Relaxed structures from a DFT study of Br on Te's site in free-standing monolayer 2H-MoTe2

They can include metastable forms and reference structures, such as a clean host or a free molecule. Learned potentials proposed many of the starting structures, and made any amorphous part.

A slab (BrMo36Te71, charge +2, net moment 1 μB), relaxed in r2SCAN+rVV10:
108
Lattice="21.2375 0 0 -10.6187 18.3922 0 0 0 20" pbc="T T F"
Te -0.001 2.042 8.175
Te 7.075 2.05 8.223
Te 10.618 2.043 8.223
Te 14.159 2.047 8.222
Te 3.53 2.058 8.211
Te 17.703 2.058 8.21
Te -1.781 5.097 8.216
Te 1.781 5.097 8.218
Te 5.313 5.108 8.219
Te 8.848 5.111 8.222
Te 12.389 5.111 8.222
Te 15.926 5.107 8.22
Te -3.541 8.169 8.222
Te 0 8.163 8.216
Te 3.54 8.169 8.221
Te 7.082 8.173 8.225
Te 10.62 8.172 8.223
Te 14.155 8.172 8.225
Te -5.314 11.237 8.224
Te -1.775 11.234 8.221
Te 1.77 11.234 8.222
Te 5.311 11.236 8.221
Te 8.847 11.237 8.223
Te 12.386 11.238 8.222
Te -7.09 14.304 8.218
Te -3.547 14.308 8.222
Te -0.002 14.304 8.221
Te 3.541 14.305 8.221
Te 7.083 14.304 8.215
Te 10.616 14.299 8.225
Te -8.865 17.368 8.212
Te -5.322 17.373 8.222
Te -1.777 17.374 8.218
Te 1.772 17.374 8.217
Te 5.317 17.371 8.218
Te 8.86 17.366 8.211
Mo -0.004 0.014 10.001
Mo 3.512 0.019 10.006
Mo 7.07 0.006 10.017
Mo 14.165 0.002 10.016
Mo 17.719 0.017 10.004
Mo -1.755 3.053 10.002
Mo 1.752 3.053 10.004
Mo 5.297 3.067 10.022
Mo 8.849 3.07 10.019
Mo 12.388 3.07 10.019
Mo 15.936 3.064 10.021
Mo -0.001 6.105 10.007
Mo 3.546 6.125 10.022
Mo 7.076 6.128 10.022
Mo 10.618 6.128 10.022
Mo 14.162 6.126 10.022
Mo 17.694 6.123 10.022
Mo -1.765 9.184 10.018
Mo 1.766 9.184 10.017
Mo 5.308 9.191 10.02
Mo 8.854 9.195 10.022
Mo 12.386 9.198 10.023
Mo 15.927 9.19 10.021
Mo -3.544 12.262 10.019
Mo -0.003 12.255 10.017
Mo 3.544 12.259 10.018
Mo 7.078 12.267 10.02
Mo 10.617 12.255 10.022
Mo 14.153 12.266 10.021
Mo -5.327 15.324 10.017
Mo -1.772 15.332 10.016
Mo 1.769 15.333 10.016
Mo 5.32 15.324 10.015
Mo 8.848 15.33 10.02
Mo 12.382 15.334 10.021
Mo -0.003 18.387 10.017
Br -0.003 2.04 11.636
Te 3.525 2.049 11.812
Te 7.076 2.046 11.815
Te 10.618 2.041 11.815
Te 14.158 2.043 11.814
Te 17.71 2.047 11.81
Te -1.77 5.094 11.807
Te 1.77 5.097 11.806
Te 5.312 5.108 11.825
Te 8.848 5.109 11.821
Te 12.389 5.108 11.82
Te 15.927 5.105 11.823
Te -3.538 8.171 11.817
Te 0 8.153 11.813
Te 3.538 8.172 11.818
Te 7.08 8.174 11.818
Te 10.62 8.171 11.822
Te 14.156 8.172 11.819
Te -5.312 11.238 11.816
Te -1.773 11.233 11.814
Te 1.769 11.234 11.812
Te 5.31 11.237 11.817
Te 8.845 11.239 11.82
Te 12.388 11.24 11.822
Te -7.088 14.306 11.821
Te -3.546 14.31 11.813
Te -0.001 14.304 11.812
Te 3.541 14.308 11.811
Te 7.08 14.306 11.821
Te 10.615 14.301 11.818
Te -8.862 17.38 11.809
Te -5.33 17.379 11.805
Te -1.778 17.373 11.815
Te 1.774 17.373 11.815
Te 5.327 17.377 11.805
Te 8.855 17.378 11.807

A slab (BrMo36Te71, charge +1), relaxed in r2SCAN+rVV10:
108
Lattice="21.2375 0 0 -10.6187 18.3922 0 0 0 20" pbc="T T F"
Te -0.001 2.044 8.181
Te 7.077 2.049 8.224
Te 10.619 2.046 8.226
Te 14.16 2.048 8.225
Te 3.534 2.059 8.216
Te 17.702 2.058 8.219
Te -1.781 5.098 8.216
Te 1.78 5.098 8.216
Te 5.314 5.111 8.224
Te 8.85 5.111 8.224
Te 12.387 5.111 8.224
Te 15.924 5.111 8.225
Te -3.543 8.171 8.222
Te 0 8.166 8.222
Te 3.543 8.171 8.222
Te 7.082 8.174 8.224
Te 10.618 8.174 8.224
Te 14.155 8.174 8.223
Te -5.313 11.239 8.224
Te -1.771 11.237 8.223
Te 1.771 11.237 8.224
Te 5.311 11.239 8.226
Te 8.849 11.237 8.224
Te 12.386 11.237 8.223
Te -7.086 14.304 8.223
Te -3.544 14.307 8.224
Te 0 14.307 8.226
Te 3.543 14.307 8.226
Te 7.083 14.304 8.225
Te 10.617 14.3 8.227
Te -8.865 17.366 8.217
Te -5.318 17.375 8.225
Te -1.773 17.374 8.225
Te 1.773 17.374 8.226
Te 5.317 17.375 8.227
Te 8.863 17.366 8.219
Mo -0.001 0.017 10.006
Mo 3.512 0.016 10.008
Mo 7.072 0.007 10.018
Mo 10.618 0.003 10.02
Mo 14.165 0.008 10.02
Mo 17.723 0.015 10.01
Mo -1.755 3.058 10.005
Mo 1.755 3.057 10.004
Mo 5.302 3.068 10.022
Mo 8.845 3.07 10.02
Mo 12.391 3.07 10.021
Mo 15.934 3.069 10.023
Mo 0 6.102 10.006
Mo 3.539 6.125 10.021
Mo 7.081 6.132 10.021
Mo 10.619 6.131 10.021
Mo 14.157 6.132 10.021
Mo 17.698 6.126 10.021
Mo -1.773 9.188 10.016
Mo 1.772 9.187 10.017
Mo 5.311 9.192 10.02
Mo 8.849 9.195 10.021
Mo 12.388 9.195 10.02
Mo 15.926 9.192 10.018
Mo -3.542 12.261 10.018
Mo -0.001 12.258 10.018
Mo 3.541 12.261 10.02
Mo 7.083 12.262 10.021
Mo 10.618 12.259 10.022
Mo 14.152 12.262 10.019
Mo -5.32 15.329 10.018
Mo -1.775 15.33 10.019
Mo 1.773 15.33 10.02
Mo 5.318 15.329 10.02
Mo 8.853 15.33 10.024
Mo 12.383 15.33 10.023
Br 0 2.044 11.634
Te 3.528 2.05 11.808
Te 7.078 2.046 11.816
Te 10.618 2.046 11.815
Te 14.158 2.047 11.818
Te 17.708 2.05 11.809
Te -1.769 5.099 11.807
Te 1.769 5.099 11.806
Te 5.313 5.112 11.818
Te 8.85 5.111 11.818
Te 12.387 5.111 11.818
Te 15.925 5.113 11.819
Te -3.542 8.175 11.815
Te -0.001 8.157 11.804
Te 3.541 8.174 11.815
Te 7.08 8.175 11.817
Te 10.619 8.174 11.817
Te 14.157 8.175 11.817
Te -5.311 11.239 11.813
Te -1.771 11.236 11.811
Te 1.769 11.235 11.812
Te 5.31 11.238 11.814
Te 8.849 11.237 11.818
Te 12.388 11.237 11.818
Te -7.082 14.303 11.816
Te -3.545 14.307 11.812
Te -0.001 14.305 11.812
Te 3.543 14.307 11.814
Te 7.081 14.303 11.818
Te 10.619 14.299 11.819
Te -8.86 17.376 11.808
Te -5.327 17.38 11.805
Te -1.775 17.373 11.813
Te 1.773 17.373 11.814
Te 5.325 17.38 11.808
Te 8.859 17.377 11.809

A slab (BrMo36Te71, net moment 1 μB), relaxed in r2SCAN+rVV10:
108
Lattice="21.2375 0 0 -10.6187 18.3922 0 0 0 20" pbc="T T F"
Te 3.575 2.041 8.172
Te 7.09 2.042 8.21
Te 10.617 2.039 8.21
Te 14.144 2.041 8.212
Te 17.654 2.033 8.164
Te -0.002 2.093 8.204
Te -1.77 5.103 8.224
Te 1.778 5.109 8.216
Te 5.319 5.102 8.215
Te 8.853 5.108 8.212
Te 12.385 5.107 8.21
Te 15.921 5.1 8.214
Te -3.54 8.17 8.211
Te 0.001 8.188 8.193
Te 3.541 8.171 8.216
Te 7.081 8.172 8.214
Te 10.619 8.175 8.214
Te 14.157 8.171 8.215
Te -5.314 11.24 8.213
Te -1.772 11.24 8.213
Te 1.771 11.241 8.211
Te 5.313 11.241 8.214
Te 8.851 11.241 8.214
Te 12.386 11.241 8.213
Te -7.087 14.309 8.212
Te -3.543 14.305 8.209
Te -0.002 14.305 8.211
Te 3.539 14.304 8.21
Te 7.085 14.309 8.212
Te 10.618 14.312 8.22
Te -8.868 17.385 8.21
Te -5.313 17.37 8.217
Te -1.77 17.368 8.21
Te 1.767 17.367 8.209
Te 5.307 17.366 8.216
Te 8.863 17.384 8.211
Mo -0.001 0.023 9.997
Mo 3.524 0.019 9.998
Mo 7.083 0.001 10.005
Mo 14.15 -0.002 10.005
Mo 17.706 0.016 9.998
Mo 1.872 3.038 9.985
Mo 5.316 3.045 10.009
Mo 15.924 3.042 10.008
Mo 19.352 3.017 9.983
Mo 8.854 3.064 10.007
Mo 12.38 3.066 10.007
Mo 3.556 6.126 10.007
Mo 7.087 6.126 10.008
Mo 10.62 6.13 10.008
Mo 14.151 6.122 10.007
Mo 17.682 6.129 10.005
Mo 0.012 6.169 9.999
Mo -5.309 9.196 10.005
Mo -1.764 9.192 10.004
Mo 1.761 9.198 10.004
Mo 5.313 9.197 10.006
Mo 8.85 9.197 10.008
Mo 12.388 9.198 10.008
Mo -3.543 12.265 10.005
Mo 0.001 12.263 10.004
Mo 3.541 12.264 10.006
Mo 7.085 12.267 10.008
Mo 10.619 12.264 10.01
Mo 14.151 12.266 10.007
Mo -8.85 15.343 10.011
Mo -5.314 15.322 10.005
Mo -1.774 15.326 10.004
Mo 1.77 15.327 10.005
Mo 5.311 15.321 10.005
Mo 8.848 15.342 10.012
Mo -0.001 18.388 10.006
Br 0 2.083 11.611
Te 3.566 2.03 11.828
Te 7.091 2.039 11.803
Te 10.618 2.038 11.802
Te 14.145 2.039 11.801
Te 17.663 2.022 11.836
Te -1.771 5.093 11.764
Te 1.777 5.1 11.777
Te 5.318 5.101 11.8
Te 8.853 5.107 11.803
Te 12.385 5.107 11.805
Te 15.923 5.099 11.798
Te -3.539 8.171 11.798
Te 0 8.182 11.811
Te 3.539 8.174 11.796
Te 7.08 8.172 11.801
Te 10.619 8.175 11.802
Te 14.159 8.171 11.798
Te -5.312 11.24 11.798
Te -1.772 11.239 11.796
Te 1.77 11.241 11.799
Te 5.311 11.241 11.799
Te 8.85 11.241 11.803
Te 12.388 11.24 11.804
Te -7.082 14.309 11.803
Te -3.542 14.305 11.801
Te -0.002 14.305 11.798
Te 3.539 14.305 11.801
Te 7.08 14.308 11.804
Te 10.618 14.311 11.802
Te -8.859 17.392 11.797
Te -5.319 17.373 11.789
Te -1.771 17.367 11.801
Te 1.768 17.366 11.802
Te 5.314 17.37 11.79
Te 8.855 17.392 11.796

A slab (BrMo36Te71, net moment 1 μB), relaxed in r2SCAN+rVV10:
108
Lattice="21.2375 0 0 -10.6187 18.3922 0 0 0 20" pbc="T T F"
Te 0.048 2.022 8.203
Te 3.541 2.05 8.223
Te 7.08 2.05 8.213
Te 10.626 2.05 8.214
Te 14.17 2.051 8.212
Te 17.723 2.054 8.209
Te -1.76 5.092 8.21
Te 5.31 5.123 8.215
Te 8.851 5.115 8.216
Te 12.395 5.114 8.213
Te 15.939 5.109 8.22
Te 1.788 5.153 8.166
Te -3.534 8.171 8.212
Te 0.003 8.18 8.216
Te 3.549 8.191 8.212
Te 7.085 8.182 8.211
Te 10.624 8.177 8.215
Te 14.163 8.175 8.214
Te -5.305 11.239 8.215
Te -1.766 11.243 8.21
Te 1.773 11.247 8.209
Te 5.311 11.246 8.212
Te 8.851 11.24 8.212
Te 12.39 11.243 8.215
Te -7.078 14.309 8.215
Te -3.535 14.306 8.212
Te 0.005 14.309 8.212
Te 3.542 14.309 8.21
Te 7.076 14.299 8.211
Te 10.612 14.304 8.216
Te 8.83 17.343 8.17
Te -8.849 17.368 8.218
Te -5.294 17.366 8.194
Te -1.764 17.375 8.213
Te 1.775 17.376 8.209
Te 5.313 17.376 8.217
Mo 7.079 -0.002 10.005
Mo 10.627 0.004 10.006
Mo 14.16 0.009 10.005
Mo 17.725 0.006 9.998
Mo -1.745 3.057 9.996
Mo 5.319 3.083 10.007
Mo 8.854 3.07 10.007
Mo 12.4 3.072 10.008
Mo 15.947 3.061 10.011
Mo 1.793 3.188 9.983
Mo -3.521 6.127 10.011
Mo 0.015 6.116 9.998
Mo 3.527 6.15 10.009
Mo 7.081 6.144 10.008
Mo 10.625 6.134 10.009
Mo 14.165 6.133 10.01
Mo -5.303 9.191 10.008
Mo -1.771 9.2 10.005
Mo 1.778 9.206 10.006
Mo 5.318 9.206 10.008
Mo 8.852 9.199 10.009
Mo 12.394 9.198 10.009
Mo -7.076 12.262 10.007
Mo -3.533 12.262 10.006
Mo 0.004 12.264 10.005
Mo 3.541 12.268 10.007
Mo 7.08 12.26 10.008
Mo 10.614 12.261 10.009
Mo -5.3 15.336 10.005
Mo -1.764 15.329 10.005
Mo 1.776 15.333 10.005
Mo 5.312 15.325 10.006
Mo 8.832 15.335 10.009
Mo 12.382 15.318 10.008
Mo 10.541 18.319 9.984
Mo -7.046 18.37 9.999
Br 0.038 2.027 11.609
Te 7.081 2.048 11.798
Te 10.625 2.049 11.799
Te 14.167 2.047 11.803
Te 17.726 2.044 11.796
Te 3.532 2.055 11.767
Te -1.75 5.095 11.795
Te 1.774 5.15 11.834
Te 5.308 5.122 11.799
Te 8.85 5.113 11.8
Te 12.394 5.112 11.804
Te 15.939 5.109 11.801
Te -3.532 8.175 11.803
Te 0.003 8.172 11.79
Te 3.547 8.191 11.802
Te 7.084 8.182 11.805
Te 10.624 8.177 11.803
Te 14.164 8.176 11.804
Te -5.305 11.24 11.799
Te -1.765 11.243 11.801
Te 1.772 11.246 11.802
Te 5.31 11.246 11.803
Te 8.85 11.241 11.805
Te 12.391 11.244 11.801
Te -7.076 14.309 11.797
Te -3.535 14.307 11.799
Te 0.005 14.309 11.799
Te 3.542 14.311 11.802
Te 7.074 14.3 11.803
Te 10.612 14.306 11.8
Te -8.857 17.374 11.774
Te -5.299 17.369 11.812
Te -1.765 17.375 11.798
Te 1.775 17.375 11.802
Te 5.32 17.38 11.79
Te 8.825 17.357 11.83

A slab (BrMo36Te71, net moment 1 μB), relaxed in r2SCAN+rVV10:
108
Lattice="21.2375 0 0 -10.6187 18.3922 0 0 0 20" pbc="T T F"
Te 0.042 2.019 8.203
Te 3.54 2.05 8.219
Te 7.076 2.047 8.215
Te 10.621 2.047 8.215
Te 14.164 2.047 8.212
Te 17.717 2.05 8.21
Te -1.766 5.089 8.21
Te 1.784 5.147 8.169
Te 5.307 5.121 8.216
Te 8.847 5.112 8.216
Te 12.39 5.111 8.214
Te 15.933 5.106 8.22
Te -3.54 8.167 8.213
Te -0.003 8.176 8.217
Te 3.543 8.187 8.212
Te 7.08 8.179 8.212
Te 10.619 8.175 8.215
Te 14.157 8.172 8.214
Te -5.311 11.236 8.215
Te -1.772 11.239 8.21
Te 1.767 11.243 8.21
Te 5.305 11.242 8.212
Te 8.845 11.237 8.212
Te 12.385 11.24 8.216
Te -7.084 14.307 8.214
Te -3.541 14.303 8.213
Te -0.001 14.305 8.212
Te 3.535 14.305 8.21
Te 7.07 14.295 8.212
Te 10.607 14.302 8.215
Te 8.821 17.339 8.167
Te -8.855 17.369 8.221
Te -5.298 17.364 8.194
Te -1.769 17.372 8.213
Te 1.769 17.372 8.21
Te 5.306 17.372 8.216
Mo 10.621 0.001 10.006
Mo 14.154 0.005 10.005
Mo 17.717 0.001 9.998
Mo -1.752 3.054 9.996
Mo 5.314 3.082 10.007
Mo 8.85 3.068 10.007
Mo 12.395 3.069 10.008
Mo 15.94 3.058 10.011
Mo 1.792 3.177 9.984
Mo -3.527 6.124 10.011
Mo 0.008 6.112 9.998
Mo 3.523 6.147 10.009
Mo 7.077 6.141 10.009
Mo 10.62 6.131 10.009
Mo 14.16 6.13 10.01
Mo -1.776 9.197 10.006
Mo 1.772 9.202 10.006
Mo 5.312 9.203 10.008
Mo 8.848 9.197 10.009
Mo 12.389 9.195 10.009
Mo 15.928 9.189 10.008
Mo -7.08 12.261 10.007
Mo -3.539 12.258 10.006
Mo -0.002 12.26 10.006
Mo 3.535 12.264 10.007
Mo 7.075 12.256 10.008
Mo 10.608 12.259 10.008
Mo -5.308 15.334 10.005
Mo -1.769 15.327 10.006
Mo 1.77 15.329 10.005
Mo 5.305 15.322 10.006
Mo 8.826 15.334 10.009
Mo 12.377 15.315 10.007
Mo 10.527 18.317 9.984
Mo -7.046 18.376 9.999
Mo -3.544 18.386 10.005
Br 0.032 2.025 11.609
Te 7.077 2.045 11.798
Te 10.62 2.046 11.8
Te 14.162 2.044 11.803
Te 17.719 2.04 11.796
Te 3.531 2.054 11.772
Te -1.756 5.091 11.796
Te 1.769 5.144 11.831
Te 5.304 5.12 11.8
Te 8.846 5.111 11.801
Te 12.389 5.109 11.804
Te 15.933 5.106 11.802
Te -3.538 8.171 11.803
Te -0.003 8.168 11.79
Te 3.541 8.188 11.803
Te 7.079 8.179 11.805
Te 10.619 8.175 11.803
Te 14.158 8.174 11.805
Te -5.311 11.238 11.8
Te -1.771 11.239 11.802
Te 1.766 11.242 11.802
Te 5.304 11.243 11.804
Te 8.845 11.238 11.806
Te 12.386 11.242 11.801
Te -7.082 14.307 11.798
Te -3.541 14.305 11.798
Te -0.001 14.306 11.799
Te 3.535 14.307 11.802
Te 7.068 14.297 11.802
Te 10.607 14.305 11.8
Te -8.863 17.375 11.769
Te -5.304 17.368 11.812
Te -1.77 17.372 11.799
Te 1.77 17.371 11.801
Te 5.313 17.376 11.79
Te 8.816 17.353 11.833

A slab (BrMo36Te71, charge +1), relaxed in HSE06:
108
Lattice="21.0747 0 0 -10.5374 18.2512 0 0 0 20" pbc="T T F"
Te 0 2.029 8.189
Te 3.507 2.042 8.226
Te 7.024 2.033 8.23
Te 10.537 2.031 8.232
Te 14.051 2.033 8.23
Te 17.567 2.043 8.226
Te -1.766 5.058 8.227
Te 1.766 5.058 8.227
Te 5.273 5.072 8.233
Te 8.783 5.073 8.231
Te 12.292 5.073 8.231
Te 15.802 5.073 8.233
Te -3.516 8.108 8.231
Te 0 8.102 8.233
Te 3.516 8.108 8.231
Te 7.028 8.112 8.232
Te 10.538 8.112 8.232
Te 14.047 8.112 8.232
Te -1.758 11.149 8.232
Te 1.758 11.149 8.231
Te -5.271 11.152 8.233
Te 5.271 11.152 8.232
Te 8.783 11.152 8.231
Te 12.292 11.152 8.231
Te -7.029 14.194 8.23
Te -3.516 14.196 8.231
Te 0 14.195 8.232
Te 3.516 14.196 8.23
Te 7.03 14.194 8.229
Te 10.538 14.191 8.232
Te -8.795 17.235 8.225
Te -5.276 17.242 8.232
Te -1.758 17.24 8.23
Te 1.759 17.24 8.23
Te 5.276 17.242 8.231
Te 8.796 17.235 8.224
Mo 0 0.018 10.007
Mo 3.488 0.015 10.01
Mo 7.019 0.007 10.017
Mo 10.537 0.002 10.018
Mo 14.056 0.007 10.017
Mo 17.587 0.015 10.009
Mo -1.741 3.033 10.008
Mo 1.741 3.032 10.008
Mo 5.263 3.044 10.022
Mo 8.778 3.046 10.019
Mo 12.296 3.046 10.019
Mo 15.812 3.044 10.022
Mo 0 6.054 10.011
Mo 3.511 6.078 10.023
Mo 7.027 6.085 10.022
Mo 10.537 6.085 10.021
Mo 14.048 6.085 10.022
Mo 17.564 6.078 10.023
Mo -1.759 9.116 10.019
Mo 1.759 9.116 10.019
Mo 5.271 9.122 10.02
Mo 8.782 9.126 10.021
Mo 12.293 9.126 10.022
Mo 15.804 9.121 10.021
Mo -3.514 12.167 10.019
Mo 0 12.163 10.018
Mo 3.515 12.167 10.018
Mo 7.03 12.169 10.019
Mo 10.537 12.167 10.021
Mo 14.045 12.169 10.02
Mo -8.785 15.215 10.021
Mo -5.278 15.212 10.018
Mo -1.76 15.212 10.017
Mo 1.76 15.212 10.017
Mo 5.278 15.212 10.016
Mo 8.786 15.215 10.02
Br 0 2.026 11.621
Te 3.505 2.032 11.803
Te 7.025 2.03 11.808
Te 10.537 2.03 11.806
Te 14.049 2.03 11.808
Te 17.57 2.032 11.802
Te -1.756 5.059 11.803
Te 1.757 5.06 11.803
Te 5.273 5.072 11.811
Te 8.783 5.071 11.811
Te 12.292 5.071 11.811
Te 15.802 5.072 11.811
Te -3.515 8.111 11.81
Te 0 8.094 11.8
Te 3.515 8.111 11.809
Te 7.027 8.113 11.81
Te 10.537 8.112 11.81
Te 14.048 8.113 11.811
Te -1.756 11.149 11.806
Te 1.757 11.149 11.805
Te -5.27 11.153 11.807
Te 5.271 11.153 11.806
Te 8.782 11.153 11.81
Te 12.293 11.153 11.811
Te -7.027 14.196 11.809
Te -3.516 14.198 11.805
Te 0 14.196 11.803
Te 3.517 14.198 11.804
Te 7.027 14.195 11.807
Te 10.537 14.192 11.81
Te -8.79 17.243 11.802
Te -5.282 17.246 11.799
Te -1.759 17.24 11.805
Te 1.76 17.24 11.804
Te 5.283 17.246 11.798
Te 8.789 17.243 11.801

A slab (BrMo36Te71, net moment 1 μB), relaxed in HSE06:
108
Lattice="21.0747 0 0 -10.5374 18.2512 0 0 0 20" pbc="T T F"
Te 3.557 2.019 8.168
Te 7.039 2.026 8.216
Te 10.537 2.024 8.215
Te 14.034 2.025 8.217
Te 17.511 2.015 8.165
Te -0.002 2.08 8.209
Te -1.758 5.067 8.238
Te 1.763 5.07 8.233
Te 5.279 5.062 8.22
Te 8.786 5.069 8.215
Te 12.289 5.069 8.214
Te 15.798 5.061 8.221
Te -3.513 8.111 8.216
Te 0.001 8.134 8.192
Te 3.514 8.112 8.22
Te 7.027 8.11 8.22
Te 10.538 8.113 8.219
Te 14.05 8.109 8.221
Te -5.273 11.156 8.218
Te -1.759 11.155 8.22
Te 1.759 11.156 8.218
Te 5.273 11.157 8.219
Te 8.784 11.156 8.218
Te 12.291 11.155 8.217
Te -7.031 14.2 8.216
Te -3.513 14.195 8.213
Te -0.001 14.195 8.216
Te 3.512 14.194 8.214
Te 7.031 14.2 8.216
Te 10.538 14.204 8.224
Te -5.268 17.235 8.222
Te -1.754 17.234 8.214
Te 1.753 17.234 8.213
Te 5.265 17.232 8.222
Te -8.796 17.254 8.215
Te 8.795 17.254 8.217
Mo 0 0.023 9.996
Mo 3.502 0.018 9.997
Mo 7.033 0 10.003
Mo 17.569 0.016 9.997
Mo 1.877 2.995 9.987
Mo 5.277 3.02 10.006
Mo 8.789 3.043 10.004
Mo 12.284 3.044 10.004
Mo 15.799 3.017 10.006
Mo 19.187 2.983 9.986
Mo 0.008 6.146 10.001
Mo 3.535 6.086 10.005
Mo 7.035 6.078 10.005
Mo 10.538 6.083 10.005
Mo 14.04 6.075 10.005
Mo 17.541 6.089 10.004
Mo -5.268 9.129 10.004
Mo -1.75 9.124 10.004
Mo 1.748 9.128 10.004
Mo 5.271 9.13 10.004
Mo 8.783 9.129 10.006
Mo 12.293 9.129 10.006
Mo -3.517 12.172 10.004
Mo 0.001 12.17 10.003
Mo 3.516 12.172 10.004
Mo 7.032 12.174 10.005
Mo 10.538 12.171 10.006
Mo 14.043 12.173 10.005
Mo -8.78 15.227 10.008
Mo -5.271 15.203 10.003
Mo -1.759 15.209 10.003
Mo 1.757 15.21 10.003
Mo 5.27 15.202 10.003
Mo 8.78 15.226 10.008
Mo 0 18.246 10.003
Mo 3.503 18.249 10.003
Br -0.001 2.073 11.583
Te 3.554 2.007 11.831
Te 7.04 2.024 11.792
Te 10.537 2.023 11.793
Te 14.033 2.023 11.791
Te 17.516 2.002 11.835
Te -1.761 5.059 11.754
Te 1.765 5.064 11.762
Te 5.279 5.061 11.79
Te 8.786 5.068 11.795
Te 12.289 5.068 11.796
Te 15.799 5.06 11.789
Te -3.513 8.113 11.791
Te 0.001 8.13 11.814
Te 3.514 8.114 11.789
Te 7.026 8.11 11.79
Te 10.538 8.113 11.792
Te 14.051 8.109 11.789
Te -5.272 11.156 11.79
Te -1.758 11.155 11.787
Te 1.758 11.156 11.79
Te 5.272 11.157 11.79
Te 8.783 11.156 11.794
Te 12.293 11.156 11.794
Te -7.027 14.2 11.793
Te -3.513 14.196 11.793
Te -0.001 14.196 11.79
Te 3.512 14.196 11.792
Te 7.027 14.2 11.793
Te 10.537 14.204 11.791
Te -5.273 17.237 11.779
Te -1.755 17.234 11.792
Te 1.754 17.233 11.793
Te 5.271 17.235 11.78
Te -8.788 17.26 11.787
Te 8.786 17.259 11.786

A slab (BrMo36Te71, charge -1), relaxed in r2SCAN+rVV10:
108
Lattice="21.2375 0 0 -10.6187 18.3922 0 0 0 20" pbc="T T F"
Te 1.787 5.215 8.091
Te 0.056 1.986 8.213
Te 7.054 2.05 8.204
Te 10.617 2.053 8.217
Te 14.171 2.052 8.221
Te 17.737 2.056 8.209
Te -1.717 5.097 8.246
Te 5.294 5.113 8.208
Te 8.838 5.11 8.234
Te 12.397 5.11 8.221
Te 15.954 5.101 8.225
Te -3.519 8.165 8.222
Te 0.008 8.221 8.204
Te 3.548 8.195 8.239
Te 7.081 8.178 8.212
Te 10.624 8.169 8.227
Te 14.17 8.166 8.234
Te -5.296 11.234 8.228
Te 8.852 11.231 8.23
Te 12.395 11.23 8.224
Te -1.76 11.261 8.216
Te 1.779 11.268 8.205
Te 5.314 11.251 8.216
Te -7.064 14.296 8.238
Te -3.528 14.307 8.211
Te 0.008 14.323 8.214
Te 3.544 14.319 8.217
Te 7.08 14.298 8.217
Te 10.616 14.288 8.236
Te -8.851 17.322 8.197
Te 8.847 17.336 8.184
Te -5.303 17.359 8.189
Te -1.777 17.385 8.231
Te 1.775 17.385 8.211
Te 5.326 17.38 8.228
Te 3.435 2.055 8.317
Mo 7.046 0.014 10.008
Mo 10.631 0.013 10.009
Mo 14.161 0.008 10.009
Mo 17.744 0.008 10.003
Mo -1.728 3.006 9.999
Mo 5.322 3.093 10.005
Mo 8.834 3.051 10.01
Mo 12.392 3.072 10.013
Mo 15.952 3.058 10.016
Mo 1.648 3.369 9.976
Mo -3.517 6.122 10.016
Mo 3.499 6.117 10.009
Mo 7.053 6.147 10.013
Mo 10.628 6.127 10.018
Mo 14.174 6.114 10.019
Mo 0.103 6.187 9.994
Mo -5.288 9.186 10.017
Mo -1.76 9.222 10.008
Mo 1.762 9.243 10.007
Mo 5.334 9.217 10.013
Mo 8.847 9.183 10.019
Mo 12.392 9.193 10.022
Mo 10.626 12.242 10.022
Mo 14.164 12.242 10.019
Mo -3.525 12.274 10.013
Mo 0.016 12.281 10.008
Mo 3.543 12.274 10.01
Mo 7.078 12.262 10.017
Mo -5.271 15.338 10.013
Mo -1.767 15.326 10.009
Mo 1.775 15.348 10.008
Mo 5.318 15.325 10.011
Mo 8.828 15.331 10.019
Mo 12.387 15.31 10.023
Mo -7.083 18.264 10.007
Mo 10.599 18.26 9.998
Br 0.045 1.976 11.6
Te 3.428 2.068 11.67
Te 7.051 2.049 11.811
Te 14.168 2.047 11.804
Te 17.738 2.045 11.806
Te 10.615 2.05 11.804
Te -1.701 5.096 11.764
Te 5.287 5.11 11.808
Te 8.834 5.105 11.793
Te 12.396 5.105 11.813
Te 15.957 5.1 11.81
Te -3.511 8.168 11.805
Te 0.009 8.209 11.802
Te 3.542 8.192 11.78
Te 7.076 8.174 11.818
Te 10.622 8.166 11.813
Te 14.174 8.165 11.805
Te -5.291 11.234 11.805
Te 8.848 11.231 11.808
Te 12.397 11.232 11.819
Te -1.755 11.259 11.804
Te 1.777 11.265 11.811
Te 5.308 11.25 11.81
Te -7.057 14.296 11.797
Te -3.524 14.309 11.814
Te 0.008 14.323 11.802
Te 3.542 14.32 11.802
Te 7.074 14.3 11.813
Te 10.612 14.291 11.806
Te -8.852 17.329 11.823
Te -5.304 17.364 11.829
Te -1.778 17.386 11.786
Te 1.775 17.384 11.807
Te 5.331 17.384 11.787
Te 8.839 17.351 11.833
Te 1.764 5.211 11.909
